Relaxed structures from a DFT study of one Xe atom in amorphous SiO2

They can include metastable forms, forms that only their symmetry keeps from distorting, and reference structures, such as a clean host or a free molecule. Many lattices were held, and may come from another functional. Learned potentials proposed many of the starting structures, and made any amorphous part.

A cell of the film with one added Xe (72 O, 36 Si and 1 Xe atoms), relaxed in r2SCAN+rVV10:
109
Lattice="11.881 -0.0598 -0.2969 -0.0683 11.3876 -0.4657 -0.3172 -0.477 11.2424" pbc="T T T"
O 4.041 1.272 -0.1
O 5.171 3.59 -0.052
Si 10.931 4.686 -0.076
Si 7.26 5.989 -0.106
O 8.374 9.65 -0.106
Si 2.641 0.469 -0.047
Si 0.937 2.715 0.216
O 8.186 7.154 0.505
O 2.048 3.883 0.596
O 8.721 0.757 0.967
O 9.808 4.145 0.971
Si 8.75 8.568 1.026
O 11.501 10.793 1.01
O 6.807 5.096 1.156
O 0.125 5.513 1.172
O 10.35 8.435 1.271
Si 5.923 3.756 1.363
O 2.209 0.164 1.483
O 0.396 2.073 1.612
Si 1.648 5.137 1.574
O 2.515 6.505 1.582
O 1.099 8.714 1.647
O 6.714 2.383 1.725
Si 11.578 9.347 1.758
Si 0.782 0.609 2.154
Si 7.884 1.355 2.204
O 8.162 9.056 2.446
Si 9.709 3.714 2.55
Si 2.106 7.795 2.507
O 4.922 4.113 2.58
O 9.025 2.278 2.896
O 3.399 8.612 3.009
O 7.258 0.127 3.101
O 1.667 4.635 3.095
O 8.735 4.845 3.165
O 11.119 3.674 3.337
Si 7.199 10.009 3.321
O 5.81 9.168 3.404
O 11.611 9.673 3.373
O 4.75 6.54 3.681
O 0.835 0.705 3.753
O 1.287 7.403 3.847
Si 4.663 8.155 3.921
Si 5.018 4.961 3.959
Si 0.622 4.242 4.26
Si 0.353 11.022 4.436
Si 8.102 4.905 4.636
O 6.504 4.955 4.592
O 7.7 10.132 4.849
O 4.009 4.184 4.957
O 1.48 3.168 5.093
O 0.315 5.502 5.236
O 1.741 10.854 5.284
O 8.837 6.146 5.369
Si 1.096 6.908 5.363
O 8.485 3.598 5.481
O 4.505 8.314 5.542
O 11.213 0.165 5.651
Si 2.949 3.283 5.781
O 3.395 1.722 6.021
O 8.396 1.105 6.131
O 2.538 6.673 6.061
Si 7.883 11.033 6.167
O 0.27 7.952 6.283
Si 8.906 2.547 6.596
Si 2.394 0.645 6.725
O 10.529 2.515 6.657
Si 3.718 7.538 6.744
Si 11.443 1.213 6.891
Si 9.353 6.068 6.896
O 9.03 10.384 7.102
O 2.771 4.04 7.185
O 1.147 1.542 7.284
O 10.623 5.109 7.277
O 9.864 7.549 7.266
Si 11.425 7.963 7.437
O 6.567 -0.171 7.462
O 4.667 6.583 7.638
O 8.106 5.509 7.741
O 3.037 8.629 7.721
O 3.086 -0.1 7.955
O 8.174 2.923 8.014
O 11.397 9.467 7.997
Xe 7.093 8.253 8.223
Si 10.23 10.585 8.169
O 10.969 0.616 8.308
O 5.845 4.362 8.353
Si 3.306 10.026 8.452
Si 7.467 4.276 8.555
Si 11.527 5.354 8.615
Si 2.481 4.059 8.757
O 0.201 6.951 8.78
Si 4.915 5.599 8.912
O 4.851 10.224 8.855
Si 6.019 -0.022 8.977
O 0.92 4.417 9.03
O 5.361 1.445 9.19
O 2.994 2.651 9.37
O 3.434 5.189 9.416
O 9.691 10.601 9.683
O 2.374 10.08 9.783
O 10.482 5.198 9.877
O 7.215 -0.212 10.023
O 7.756 4.509 10.134
Si 4.229 2.016 10.198
O 5.712 6.14 10.242
O 11.229 2.866 10.476
Si 8.312 10.641 10.518
O 1.199 1.013 10.596
